Relaxed point defects in B2PAs (P-4m2)

Each is one defect in a periodic cell, named by the atoms that it adds and removes. Nearby atoms may have rearranged, and its site needn't be the most stable one. Unless it was free, the lattice is the bulk crystal's, which may come from another functional.

One P vacancy (As18B36P17, charge -3, atomic moments summing to 1.1 μB), relaxed in r2SCAN+rVV10:
71
Lattice="0 9.8661 0 9.8661 -3.2887 0 3.2887 3.2887 -9.312" pbc="T T T"
B 6.564 3.295 -9.304
B 9.87 3.285 -9.307
B 6.58 6.574 -9.305
B 3.289 9.866 -9.268
B 9.863 9.864 -9.304
P 9.856 1.638 -8.183
P 6.585 4.933 -8.176
P 9.892 4.931 -8.194
P 3.309 8.203 -8.211
P 6.583 8.22 -8.195
P 9.864 8.22 -8.192
P 3.276 11.527 -8.228
P 6.555 11.514 -8.193
B 8.194 1.647 -7.101
B 8.253 4.933 -7.104
B 11.537 4.924 -7.099
B 4.937 8.214 -7.096
B 8.222 8.22 -7.087
B 11.51 8.215 -7.096
B 4.906 11.514 -7.106
B 11.358 1.635 -7.023
B 5.087 4.946 -7.028
As 11.508 0.007 -5.887
As 4.919 3.307 -5.911
As 8.224 3.292 -5.868
As 11.52 3.271 -5.89
As 4.954 6.56 -5.894
As 8.227 6.573 -5.859
As 11.511 6.571 -5.874
As 4.933 9.866 -5.877
As 8.223 9.868 -5.863
B 3.288 3.29 -4.671
B 6.55 3.28 -4.677
B 3.311 6.567 -4.693
B 9.869 6.576 -4.651
B 3.291 9.863 -4.658
B 6.573 -0.002 -4.647
B 9.872 -0.013 -4.641
B 9.877 3.301 -4.649
B 6.578 6.593 -4.645
As 6.579 1.65 -3.45
As 3.296 4.939 -3.47
As 6.57 4.926 -3.477
As 3.294 8.204 -3.469
As 9.862 -1.648 -3.423
As 3.28 1.645 -3.445
As 9.872 1.642 -3.441
As 9.865 4.94 -3.426
As 6.601 8.223 -3.426
B 8.231 -1.649 -2.182
B 1.636 1.642 -2.193
B 4.928 1.645 -2.221
B 8.213 1.635 -2.205
B 1.664 4.926 -2.218
B 4.932 4.932 -2.228
B 8.199 4.946 -2.214
B 1.66 8.231 -2.212
B 4.936 8.218 -2.224
P 1.601 -0.006 -1.087
P 4.927 -0.002 -1.115
P 8.257 -0.009 -1.08
P 1.626 3.289 -1.091
P 4.931 3.293 -1.117
P 8.232 3.294 -1.111
P 1.639 6.578 -1.112
P 4.938 6.57 -1.117
P 8.256 6.567 -1.083
B 9.878 0.156 -0.081
B 9.848 6.406 -0.1
B 6.575 3.286 -0.003
B 3.289 6.573 -0.002

One P vacancy (As18B36P17, charge -1, atomic moments summing to 1 μB), relaxed in r2SCAN+rVV10:
71
Lattice="0 9.8661 0 9.8661 -3.2887 0 3.2887 3.2887 -9.312" pbc="T T T"
B 6.572 3.294 -9.305
B 9.86 3.286 -9.305
B 6.587 6.578 -9.307
B 3.289 9.85 -9.298
B 6.577 9.866 -9.31
B 9.864 9.866 -9.305
P 9.836 1.644 -8.187
P 6.603 4.938 -8.185
P 9.887 4.933 -8.193
P 3.301 8.2 -8.183
P 6.582 8.223 -8.191
P 9.865 8.22 -8.193
P 3.283 11.5 -8.205
P 6.557 11.513 -8.195
B 8.187 1.646 -7.094
B 8.255 4.936 -7.094
B 11.523 4.931 -7.088
B 4.941 8.225 -7.084
B 8.224 8.223 -7.086
B 11.51 8.222 -7.096
B 4.916 11.515 -7.099
B 11.328 1.658 -7.014
B 5.089 4.972 -7.034
As 11.51 0.012 -5.89
As 4.914 3.312 -5.912
As 8.221 3.291 -5.869
As 11.509 3.284 -5.874
As 4.949 6.581 -5.87
As 8.226 6.578 -5.863
As 11.513 6.579 -5.869
As 4.937 9.872 -5.868
As 8.221 9.869 -5.864
B 3.286 3.297 -4.674
B 6.563 3.289 -4.671
B 3.295 6.57 -4.674
B 3.291 9.868 -4.657
B 6.579 0.001 -4.649
B 9.868 -0.01 -4.65
B 9.866 3.297 -4.646
B 6.588 6.597 -4.639
B 9.871 6.578 -4.65
As 3.286 1.651 -3.454
As 3.291 4.934 -3.458
As 6.572 4.93 -3.464
As 3.296 8.215 -3.462
As 9.867 -1.646 -3.436
As 6.579 1.646 -3.449
As 9.871 1.638 -3.445
As 9.866 4.935 -3.438
As 6.593 8.229 -3.429
B 8.233 -1.654 -2.194
B 1.641 1.638 -2.208
B 4.929 1.648 -2.224
B 8.224 1.634 -2.211
B 1.651 4.922 -2.219
B 4.933 4.935 -2.227
B 8.208 4.927 -2.229
B 1.659 8.216 -2.229
B 4.934 8.223 -2.221
P 1.635 -0.009 -1.109
P 4.928 0.002 -1.12
P 8.237 -0.028 -1.081
P 1.643 3.27 -1.094
P 4.935 3.291 -1.123
P 8.227 3.281 -1.117
P 1.646 6.57 -1.121
P 4.937 6.576 -1.122
P 8.231 6.565 -1.107
B 9.864 6.379 -0.12
B 9.877 0.106 -0.04
B 6.578 3.287 -0.001

One P vacancy (As18B36P17, charge -2, atomic moments summing to 0.6 μB), loosely relaxed in r2SCAN+rVV10:
71
Lattice="0 9.8661 0 9.8661 -3.2887 0 3.2887 3.2887 -9.312" pbc="T T T"
B 6.571 3.289 -9.302
B 6.568 6.568 -9.307
B 3.287 9.87 -9.284
B 6.576 9.862 -9.31
B 9.864 9.869 -9.303
P 9.858 1.648 -8.187
P 6.584 4.929 -8.174
P 9.89 4.929 -8.192
P 3.299 8.194 -8.223
P 6.575 8.214 -8.194
P 9.863 8.221 -8.19
P 3.286 11.522 -8.203
P 6.561 11.51 -8.19
B 8.2 1.646 -7.1
B 8.251 4.931 -7.105
B 11.536 4.93 -7.102
B 4.928 8.211 -7.099
B 8.219 8.221 -7.085
B 11.51 8.223 -7.092
B 4.919 11.513 -7.092
B 11.356 1.642 -7.02
B 5.089 4.923 -7.015
As 11.512 0.014 -5.883
As 4.934 3.299 -5.885
As 8.226 3.29 -5.869
As 11.522 3.277 -5.892
As 4.94 6.554 -5.896
As 8.221 6.572 -5.864
As 11.514 6.573 -5.874
As 4.931 9.857 -5.874
As 8.225 9.87 -5.863
B 6.576 0.001 -4.653
B 3.289 3.292 -4.668
B 6.57 3.28 -4.659
B 9.88 3.296 -4.653
B 3.302 6.573 -4.683
B 9.87 6.582 -4.652
B 3.291 9.868 -4.655
B 9.871 -0.011 -4.646
B 6.572 6.596 -4.65
As 6.579 1.647 -3.451
As 3.29 4.94 -3.464
As 6.575 4.933 -3.461
As 3.294 8.212 -3.462
As 9.863 -1.644 -3.43
As 3.281 1.65 -3.445
As 9.874 1.642 -3.445
As 9.866 4.936 -3.441
As 6.595 8.225 -3.431
B 8.231 -1.635 -2.187
B 1.634 1.648 -2.199
B 4.929 1.645 -2.224
B 8.212 1.637 -2.22
B 1.66 4.919 -2.221
B 4.93 4.933 -2.227
B 8.209 4.941 -2.22
B 1.655 8.224 -2.223
B 4.935 8.224 -2.222
P 1.626 0 -1.099
P 4.932 0.001 -1.117
P 8.257 0.003 -1.085
P 1.608 3.286 -1.083
P 4.924 3.287 -1.12
P 8.226 3.286 -1.118
P 1.644 6.571 -1.121
P 4.936 6.577 -1.122
P 8.24 6.582 -1.097
B 9.865 0.124 -0.055
B 9.86 6.403 -0.096
B 6.584 0 -0.001
B 6.574 3.287 0

One As vacancy (As17B36P18, charge -2, atomic moments summing to 0.5 μB), loosely relaxed in r2SCAN+rVV10:
71
Lattice="0 9.8661 0 9.8661 -3.2887 0 3.2887 3.2887 -9.312" pbc="T T T"
P 9.877 1.647 -8.195
P 3.288 4.931 -8.194
P 6.579 4.935 -8.199
P 9.872 4.929 -8.193
P 3.294 8.221 -8.197
P 6.58 8.222 -8.199
P 9.86 8.215 -8.207
P 3.287 11.512 -8.189
P 6.581 11.502 -8.201
B 8.224 1.646 -7.09
B 11.506 1.647 -7.088
B 4.941 4.93 -7.096
B 8.224 4.927 -7.09
B 11.513 4.926 -7.087
B 4.942 8.216 -7.091
B 8.222 8.218 -7.088
B 11.498 8.224 -7.095
B 4.942 11.511 -7.095
As 11.52 0.008 -5.865
As 4.923 3.295 -5.864
As 8.225 3.287 -5.855
As 4.918 6.563 -5.856
As 8.216 6.572 -5.861
As 11.521 6.578 -5.861
As 4.926 9.866 -5.863
As 8.228 9.866 -5.862
As 11.532 3.276 -5.848
B 6.576 0.003 -4.656
B 9.876 0.008 -4.651
B 3.29 3.266 -4.723
B 6.569 3.295 -4.656
B 9.878 3.282 -4.655
B 3.289 6.572 -4.688
B 6.568 6.566 -4.653
B 9.87 6.574 -4.656
B 3.291 9.867 -4.629
As 9.878 -1.642 -3.451
As 3.292 1.697 -3.455
As 6.577 1.65 -3.45
As 3.293 8.164 -3.453
As 6.574 8.217 -3.452
As 9.934 1.645 -3.437
As 6.519 4.929 -3.434
As 9.874 4.926 -3.449
B 8.225 -1.643 -2.227
B 8.238 1.648 -2.243
B 1.655 1.659 -2.221
B 4.926 1.657 -2.225
B 1.625 4.934 -2.167
B 4.97 4.931 -2.15
B 8.208 4.934 -2.243
B 1.655 8.21 -2.221
B 4.929 8.208 -2.22
P 1.65 0 -1.131
P 4.937 -0.002 -1.132
P 8.235 0.004 -1.132
P 1.665 3.32 -1.143
P 4.923 3.315 -1.146
P 8.224 3.288 -1.132
P 1.662 6.547 -1.144
P 4.927 6.541 -1.144
P 8.217 6.574 -1.13
B 3.292 0 -0.004
B 6.583 0 -0.004
B 0.014 3.281 -0.002
B 3.294 3.285 -0.005
B 6.563 3.275 -0.011
B 0.011 6.586 -0.008
B 3.295 6.576 -0.011
B 6.564 6.59 -0.001
B 9.863 6.576 -0.004

One B vacancy (As18B35P18, charge -3), relaxed in r2SCAN+rVV10:
71
Lattice="0 9.8661 0 9.8661 -3.2887 0 3.2887 3.2887 -9.312" pbc="T T T"
B 3.287 3.284 -9.301
B 6.578 3.286 -9.311
B 9.859 3.282 -9.31
B 3.287 9.882 -9.302
B 9.863 9.874 -9.309
P 9.875 1.649 -8.19
P 3.288 4.932 -8.184
P 6.571 4.934 -8.193
P 9.867 4.932 -8.193
P 3.288 8.226 -8.189
P 6.578 8.222 -8.197
P 9.87 8.221 -8.193
P 3.279 11.516 -8.175
P 6.569 11.506 -8.191
B 8.221 1.643 -7.091
B 11.495 1.628 -7.092
B 4.947 4.908 -7.089
B 8.22 4.929 -7.089
B 11.509 4.937 -7.075
B 4.934 8.225 -7.08
B 8.221 8.227 -7.09
B 11.485 8.254 -7.082
B 4.944 11.537 -7.085
As 8.222 3.283 -5.859
As 11.532 3.278 -5.861
As 4.923 6.564 -5.866
As 8.224 6.578 -5.866
As 11.52 6.597 -5.86
As 4.915 9.883 -5.862
As 8.225 9.868 -5.856
As 11.601 0.013 -5.828
As 4.824 3.292 -5.806
B 6.565 0.007 -4.661
B 9.882 0.005 -4.684
B 6.564 3.287 -4.686
B 9.881 3.285 -4.661
B 6.574 6.574 -4.659
B 9.871 6.585 -4.653
B 3.295 6.555 -4.621
B 3.284 9.891 -4.616
As 9.89 -1.631 -3.45
As 9.886 1.638 -3.451
As 3.3 1.742 -3.485
As 6.565 1.653 -3.451
As 3.3 4.817 -3.507
As 6.567 4.921 -3.457
As 9.873 4.931 -3.451
As 3.292 8.221 -3.467
As 6.578 8.224 -3.454
B 8.229 -1.642 -2.228
B 1.675 1.629 -2.216
B 4.912 1.627 -2.219
B 8.223 1.646 -2.231
B 1.677 4.947 -2.224
B 4.915 4.945 -2.226
B 8.218 4.937 -2.228
B 1.652 8.224 -2.219
B 4.929 8.22 -2.223
P 1.642 0.004 -1.118
P 4.938 0.003 -1.124
P 8.225 0.002 -1.123
P 1.653 3.29 -1.129
P 4.936 3.287 -1.137
P 8.222 3.289 -1.122
P 1.647 6.571 -1.125
P 4.941 6.566 -1.132
P 8.225 6.578 -1.121
B 0.006 3.287 0.001
B 3.298 3.288 -0.007
B 6.563 3.291 -0.005
B 3.296 6.58 -0.007

One B vacancy (As18B35P18, charge -2, atomic moments summing to 0.6 μB), relaxed in r2SCAN+rVV10:
71
Lattice="0 9.8661 0 9.8661 -3.2887 0 3.2887 3.2887 -9.312" pbc="T T T"
B 3.288 6.579 -9.31
B 3.29 9.87 -9.31
B 9.866 9.874 -9.306
B 13.15 9.858 -9.302
P 9.878 1.645 -8.186
P 3.293 4.935 -8.192
P 6.582 4.942 -8.202
P 9.871 4.929 -8.191
P 3.287 8.224 -8.187
P 6.577 8.228 -8.193
P 9.862 8.214 -8.202
P 3.278 11.507 -8.186
P 6.568 11.516 -8.186
B 8.223 1.646 -7.089
B 11.514 1.619 -7.086
B 4.958 4.93 -7.109
B 8.224 4.93 -7.09
B 11.512 4.923 -7.074
B 4.932 8.235 -7.079
B 8.221 8.226 -7.09
B 11.479 8.225 -7.104
B 4.93 11.548 -7.085
As 11.599 -0.038 -5.853
As 8.216 3.287 -5.86
As 11.53 3.262 -5.857
As 4.931 6.574 -5.872
As 8.224 6.578 -5.867
As 11.511 6.583 -5.867
As 4.919 9.897 -5.864
As 8.233 9.868 -5.86
As 4.824 3.335 -5.836
B 6.569 0.012 -4.662
B 9.895 -0.009 -4.678
B 6.55 3.301 -4.683
B 9.877 3.279 -4.659
B 6.577 6.582 -4.657
B 9.868 6.577 -4.651
B 3.303 6.537 -4.634
B 3.278 9.904 -4.635
As 9.891 1.63 -3.455
As 6.563 1.661 -3.461
As 3.338 4.82 -3.462
As 6.576 4.932 -3.453
As 9.874 4.925 -3.45
As 3.29 8.219 -3.459
As 6.576 8.231 -3.454
As 9.876 -1.642 -3.445
As 3.251 1.734 -3.449
B 8.221 -1.642 -2.225
B 1.646 1.624 -2.195
B 8.222 1.646 -2.239
B 4.911 1.654 -2.229
B 1.677 4.929 -2.226
B 8.222 4.935 -2.226
B 4.938 4.957 -2.205
B 1.65 8.218 -2.218
B 4.93 8.228 -2.223
P 1.638 -0.007 -1.11
P 4.93 0.009 -1.128
P 8.224 0.005 -1.127
P 1.646 3.288 -1.117
P 4.941 3.295 -1.129
P 8.224 3.285 -1.127
P 1.653 6.567 -1.125
P 4.943 6.584 -1.116
P 8.224 6.577 -1.12
B 3.289 0.002 0.001
B 6.574 -0.001 -0.002
B 3.299 3.295 -0.005
B 6.57 3.284 -0.005
B 3.293 6.585 -0.001

One interstitial P atom (As18B36P19, charge +1), loosely relaxed in r2SCAN+rVV10:
73
Lattice="0 9.8661 0 9.8661 -3.2887 0 3.2887 3.2887 -9.312" pbc="T T T"
B 6.6 3.308 -9.301
B 9.859 3.281 -9.299
P 3.967 5.407 -8.37
P 9.677 1.625 -8.206
P 9.933 4.93 -8.202
P 6.797 4.967 -8.203
P 6.6 8.245 -8.201
P 9.842 8.21 -8.194
P 3.339 8.292 -8.187
P 3.259 11.393 -8.219
P 6.52 11.52 -8.202
P 12.58 0.772 -7.743
B 8.105 1.645 -7.084
B 8.356 4.941 -7.078
B 11.556 4.912 -7.114
B 5.271 5.03 -7.071
B 8.22 8.225 -7.081
B 11.473 8.18 -7.091
B 4.972 8.273 -7.095
B 4.891 11.52 -7.12
B 11.113 1.586 -6.979
As 4.915 3.323 -5.913
As 8.218 3.292 -5.872
As 11.491 3.264 -5.887
As 11.507 6.546 -5.862
As 8.254 6.584 -5.859
As 4.935 9.903 -5.862
As 8.181 9.866 -5.855
As 4.992 6.659 -5.848
As 11.385 -0.088 -5.739
B 3.267 3.302 -4.67
B 6.562 3.288 -4.674
B 3.303 6.566 -4.71
B 3.287 9.873 -4.666
B 6.56 0.005 -4.642
B 9.762 -0.031 -4.567
B 9.856 3.289 -4.65
B 6.622 6.594 -4.637
B 9.873 6.575 -4.635
As 3.297 1.651 -3.456
As 6.581 1.652 -3.455
As 6.579 4.929 -3.469
As 3.31 4.952 -3.494
As 3.29 8.226 -3.472
As 9.843 -1.668 -3.401
As 9.858 1.649 -3.436
As 9.861 4.93 -3.438
As 6.586 8.235 -3.428
B 4.937 4.942 -2.252
B 1.683 4.997 -2.282
B 8.221 -1.663 -2.176
B 8.212 1.638 -2.209
B 1.644 1.686 -2.22
B 4.936 1.652 -2.231
B 8.203 4.91 -2.233
B 1.651 8.242 -2.222
B 4.93 8.219 -2.233
P 1.731 3.377 -1.204
P 1.648 0.043 -1.103
P 4.94 0.002 -1.14
P 8.235 -0.011 -1.094
P 4.965 3.306 -1.149
P 8.222 3.275 -1.122
P 8.16 6.542 -1.133
P 1.653 6.597 -1.137
P 4.91 6.572 -1.145
B 0.083 3.517 -0.1
B 9.785 6.369 -0.057
B 3.352 3.321 -0.02
B 6.589 3.286 -0.005
B 9.869 3.254 -0.019
B 3.281 6.591 -0.012
B 6.521 6.558 -0.004

One interstitial P atom (As18B36P19, charge -1), loosely relaxed in r2SCAN+rVV10:
73
Lattice="0 9.8661 0 9.8661 -3.2887 0 3.2887 3.2887 -9.312" pbc="T T T"
B 6.599 6.53 -9.293
B 9.87 9.872 -9.302
P 4.201 4.518 -8.534
P 9.756 1.653 -8.203
P 6.776 4.87 -8.18
P 9.937 4.935 -8.203
P 6.6 8.19 -8.205
P 9.875 8.219 -8.201
P 3.299 8.321 -8.236
P 3.303 11.458 -8.201
P 6.56 11.475 -8.201
P 2.861 5.8 -7.847
B 8.161 1.633 -7.092
B 8.363 4.91 -7.087
B 11.542 4.969 -7.093
B 4.944 8.168 -7.136
B 8.237 8.205 -7.091
B 11.522 8.242 -7.108
B 4.935 11.448 -7.088
B 11.241 1.734 -7.015
B 5.284 4.73 -6.998
As 4.93 6.474 -5.953
As 11.523 0.04 -5.905
As 8.236 3.274 -5.853
As 8.246 6.555 -5.872
As 11.518 6.601 -5.868
As 4.955 9.8 -5.88
As 8.233 9.853 -5.871
As 5.003 3.184 -5.807
As 11.42 3.35 -5.772
B 9.886 0.004 -4.663
B 3.304 3.283 -4.68
B 3.302 6.517 -4.697
B 6.576 6.549 -4.682
B 3.308 9.844 -4.675
B 6.595 9.836 -4.655
B 6.61 3.251 -4.622
B 9.818 3.312 -4.575
B 9.876 6.583 -4.647
As 9.881 -1.64 -3.45
As 3.288 1.631 -3.468
As 6.593 1.627 -3.458
As 3.295 4.906 -3.453
As 6.593 4.923 -3.455
As 3.336 8.167 -3.511
As 6.609 8.182 -3.463
As 9.877 1.636 -3.43
As 9.864 4.951 -3.416
B 1.712 8.142 -2.295
B 4.96 8.196 -2.252
B 8.244 -1.632 -2.213
B 1.646 1.596 -2.223
B 4.936 1.634 -2.243
B 8.2 1.662 -2.25
B 1.658 4.879 -2.207
B 4.944 4.915 -2.233
B 8.222 4.967 -2.198
P 4.946 -0.023 -1.157
P 8.167 0.053 -1.183
P 1.709 9.75 -1.211
P 1.611 3.215 -1.065
P 4.942 3.271 -1.132
P 8.237 3.306 -1.131
P 1.668 6.541 -1.144
P 4.95 6.56 -1.138
P 8.262 6.599 -1.081
B 9.727 0.254 -0.118
B 0.097 9.642 -0.085
B 3.336 -0.052 -0.027
B 6.56 0.006 -0.024
B 6.593 3.287 -0.011
B 3.303 6.548 -0.011
B 0.019 6.615 -0.012

One interstitial P atom (As18B36P19, charge -3), loosely relaxed in r2SCAN+rVV10:
73
Lattice="0 9.8661 0 9.8661 -3.2887 0 3.2887 3.2887 -9.312" pbc="T T T"
B 3.295 3.284 -9.294
B 13.113 3.253 -9.279
B 3.288 9.858 -9.294
P 6.606 8.267 -8.292
P 9.885 1.618 -8.198
P 3.284 4.912 -8.176
P 6.582 4.93 -8.233
P 9.883 4.916 -8.197
P 3.288 8.246 -8.229
P 9.856 8.19 -8.217
P 3.288 11.511 -8.174
P 6.583 11.519 -8.214
B 4.957 8.422 -7.32
B 4.951 4.985 -7.16
B 8.243 1.62 -7.113
B 11.517 1.613 -7.071
B 4.931 1.728 -7.063
B 8.22 4.909 -7.11
B 11.544 4.892 -7.076
B 8.201 8.194 -7.118
B 11.483 8.193 -7.104
As 4.954 6.806 -6.258
As 11.471 -0.043 -5.875
As 8.253 3.26 -5.887
As 8.152 6.532 -5.866
As 11.496 6.545 -5.871
As 8.207 9.84 -5.889
As 4.93 9.912 -5.911
As 11.594 3.237 -5.823
As 4.936 3.429 -5.784
B 6.432 6.694 -4.774
B 9.833 -0.024 -4.652
B 9.895 3.256 -4.655
B 9.837 6.542 -4.659
B 3.284 9.812 -4.672
B 6.568 9.852 -4.683
B 3.203 3.237 -4.635
B 6.65 3.228 -4.64
B 3.317 6.463 -4.468
P 5.02 5.678 -4.142
As 3.263 1.595 -3.46
As 6.549 1.606 -3.472
As 9.96 4.908 -3.45
As 6.592 8.235 -3.482
As 9.853 8.188 -3.454
As 9.777 1.625 -3.429
As 3.32 8.193 -3.422
As 2.95 4.725 -3.278
As 6.897 4.603 -3.184
B 4.983 4.994 -2.307
B 8.217 -1.671 -2.229
B 1.619 1.614 -2.217
B 8.154 1.615 -2.208
B 4.914 1.655 -2.248
B 1.699 8.201 -2.213
B 4.985 8.254 -2.237
B 1.406 4.876 -2.092
B 8.472 4.881 -2.099
P 4.934 3.316 -1.178
P 4.99 6.605 -1.17
P 4.95 0.011 -1.14
P 8.208 -0.029 -1.121
P 1.576 3.246 -1.076
P 8.263 3.263 -1.092
P 1.619 6.561 -1.107
P 8.269 6.554 -1.115
P 1.647 9.837 -1.115
B 3.338 6.599 -0.082
B 3.306 -0.005 -0.029
B 6.576 -0.014 -0.002
B 3.27 3.289 -0.045
B 6.584 3.269 -0.032
B 6.595 6.551 -0.025

One interstitial P atom (As18B36P19, charge +2, atomic moments summing to 0.6 μB), loosely relaxed in r2SCAN+rVV10:
73
Lattice="0 9.8661 0 9.8661 -3.2887 0 3.2887 3.2887 -9.312" pbc="T T T"
B 6.595 3.309 -9.289
B 9.86 3.277 -9.291
P 3.992 5.486 -8.268
P 9.683 1.617 -8.198
P 9.929 4.929 -8.2
P 6.791 4.971 -8.197
P 6.603 8.248 -8.199
P 9.843 8.205 -8.195
P 3.341 8.299 -8.177
P 3.257 11.383 -8.207
P 6.526 11.52 -8.2
P 12.5 0.834 -7.949
B 8.11 1.641 -7.077
B 8.35 4.942 -7.074
B 11.554 4.912 -7.115
B 8.222 8.222 -7.081
B 11.476 8.177 -7.091
B 4.977 8.284 -7.093
B 4.894 11.525 -7.123
B 11.135 1.577 -6.953
B 5.273 5.03 -7.024
As 4.92 3.317 -5.902
As 8.221 3.29 -5.871
As 11.501 3.276 -5.876
As 11.507 6.545 -5.859
As 8.255 6.586 -5.856
As 4.937 9.914 -5.855
As 8.184 9.862 -5.854
As 11.404 -0.095 -5.752
As 4.996 6.698 -5.816
B 3.269 3.309 -4.675
B 6.569 3.283 -4.674
B 3.305 6.578 -4.695
B 3.286 9.875 -4.666
B 6.565 0.004 -4.641
B 9.774 -0.036 -4.58
B 9.859 3.28 -4.647
B 6.632 6.593 -4.627
B 9.874 6.57 -4.637
As 6.583 1.647 -3.452
As 3.298 1.654 -3.456
As 6.567 4.922 -3.475
As 3.312 4.955 -3.491
As 3.287 8.24 -3.458
As 9.847 -1.673 -3.407
As 9.863 1.639 -3.438
As 9.86 4.927 -3.444
As 6.58 8.24 -3.422
B 8.191 4.884 -2.257
B 1.684 4.998 -2.281
B 8.222 -1.676 -2.184
B 8.217 1.625 -2.21
B 1.641 1.688 -2.223
B 4.937 1.652 -2.229
B 4.935 4.94 -2.248
B 1.643 8.244 -2.22
B 4.927 8.221 -2.226
P 1.742 3.377 -1.209
P 8.132 6.508 -1.172
P 4.939 0.006 -1.132
P 8.232 -0.025 -1.092
P 1.65 0.052 -1.096
P 4.968 3.306 -1.146
P 8.217 3.265 -1.13
P 1.655 6.6 -1.137
P 4.904 6.571 -1.143
B 0.099 3.5 -0.107
B 9.762 6.335 -0.098
B 3.352 3.32 -0.018
B 6.59 3.281 -0.006
B 9.866 3.253 -0.034
B 6.516 6.549 -0.006
B 3.279 6.59 -0.011

One interstitial As atom (As19B36P18, charge +1), loosely relaxed in r2SCAN+rVV10:
73
Lattice="0 9.8661 0 9.8661 -3.2887 0 3.2887 3.2887 -9.312" pbc="T T T"
As 5.879 5.27 -8.511
P 9.776 1.646 -8.214
P 10.014 4.925 -8.224
P 3.043 4.962 -8.207
P 3.31 8.242 -8.222
P 9.85 8.225 -8.217
P 6.56 8.27 -8.219
P 6.524 11.426 -8.221
P 3.244 11.525 -8.217
P 7.144 3.958 -7.598
B 8.172 1.61 -7.099
B 11.348 1.662 -7.089
B 11.593 4.946 -7.103
B 4.932 8.243 -7.122
B 8.208 8.192 -7.133
B 11.48 8.234 -7.105
B 4.885 11.516 -7.127
B 8.605 4.861 -6.967
B 4.534 4.972 -7.034
As 11.47 0.01 -5.884
As 4.909 3.301 -5.901
As 11.502 3.304 -5.869
As 8.239 6.549 -5.904
As 4.886 6.62 -5.876
As 11.505 6.59 -5.884
As 8.2 9.83 -5.883
As 4.909 9.881 -5.89
As 8.337 3.19 -5.697
B 9.839 0 -4.669
B 3.26 3.295 -4.677
B 6.566 3.292 -4.655
B 6.572 6.545 -4.72
B 3.263 6.596 -4.651
B 9.863 6.588 -4.669
B 3.272 9.885 -4.67
B 6.552 9.865 -4.684
B 9.951 3.287 -4.557
As 9.848 -1.64 -3.47
As 6.544 1.641 -3.468
As 9.854 1.642 -3.454
As 3.265 1.661 -3.468
As 3.27 4.941 -3.472
As 6.564 4.938 -3.477
As 6.561 8.205 -3.505
As 3.264 8.251 -3.454
As 9.857 4.965 -3.432
B 8.195 -1.644 -2.26
B 8.189 1.658 -2.251
B 4.923 4.945 -2.255
B 1.599 4.998 -2.282
B 4.926 8.22 -2.256
B 1.619 1.699 -2.247
B 4.899 1.657 -2.239
B 8.192 4.947 -2.239
B 1.629 8.267 -2.216
P 4.946 0.006 -1.168
P 8.19 0.007 -1.172
P 4.931 3.303 -1.153
P 8.199 3.298 -1.151
P 1.571 3.399 -1.233
P 1.599 0.073 -1.118
P 1.614 6.608 -1.146
P 4.91 6.578 -1.15
P 8.177 6.587 -1.149
B 3.233 3.535 -0.196
B 3.327 -0.125 -0.063
B 6.573 0.002 -0.03
B 9.807 0.032 -0.039
B 6.569 3.294 -0.009
B 9.839 3.309 -0.025
B 3.256 6.562 -0.036
B 6.537 6.582 -0.021
B 9.79 6.603 -0.005

One interstitial As atom (As19B36P18, charge -1), loosely relaxed in r2SCAN+rVV10:
73
Lattice="0 9.8661 0 9.8661 -3.2887 0 3.2887 3.2887 -9.312" pbc="T T T"
B 6.572 3.309 -9.26
B 9.864 3.266 -9.269
B 6.632 6.611 -9.305
B 9.873 6.556 -9.29
B 3.284 9.8 -9.298
B 9.806 9.828 -9.289
B 6.561 9.872 -9.3
P 4.259 5.381 -8.531
P 9.72 1.614 -8.167
P 9.934 4.914 -8.167
P 6.593 8.241 -8.172
P 9.837 8.191 -8.163
P 3.333 8.258 -8.165
P 3.233 11.365 -8.219
P 6.519 11.514 -8.175
P 6.77 4.967 -8.146
As 2.846 4.056 -7.809
B 8.118 1.631 -7.064
B 8.356 4.926 -7.05
B 11.559 4.896 -7.08
B 8.215 8.213 -7.05
B 11.463 8.16 -7.058
B 4.967 8.274 -7.062
B 4.874 11.526 -7.112
B 5.282 5.12 -6.951
B 11.155 1.561 -6.931
As 11.51 3.248 -5.861
As 4.899 3.339 -5.914
As 8.217 3.277 -5.844
As 11.499 6.53 -5.831
As 8.248 6.571 -5.824
As 5.027 6.687 -5.781
As 4.926 9.91 -5.845
As 8.182 9.855 -5.823
As 11.373 -0.09 -5.725
B 3.265 3.295 -4.65
B 6.541 3.269 -4.661
B 3.322 6.578 -4.678
B 6.552 0 -4.616
B 9.863 3.272 -4.629
B 6.628 6.615 -4.572
B 9.868 6.557 -4.603
B 3.283 9.869 -4.635
B 9.768 -0.061 -4.536
As 6.559 4.904 -3.469
As 3.312 4.953 -3.479
As 9.835 -1.686 -3.365
As 6.578 1.643 -3.426
As 9.86 1.632 -3.412
As 3.281 1.65 -3.429
As 9.855 4.909 -3.41
As 3.277 8.218 -3.437
As 6.598 8.24 -3.375
B 1.693 4.997 -2.275
B 4.926 1.641 -2.202
B 8.214 1.603 -2.176
B 1.633 1.675 -2.189
B 4.934 4.932 -2.227
B 8.164 4.868 -2.245
B 1.642 8.244 -2.184
B 4.924 8.217 -2.198
B 8.219 -1.686 -2.13
P 1.709 3.39 -1.189
P 8.123 6.476 -1.151
P 1.594 0.039 -1.051
P 4.927 -0.002 -1.095
P 8.218 3.246 -1.1
P 4.958 3.295 -1.119
P 1.643 6.586 -1.117
P 4.906 6.563 -1.114
P 8.26 -0.036 -1.043
B 0.101 3.515 -0.054
B 9.713 6.243 -0.144
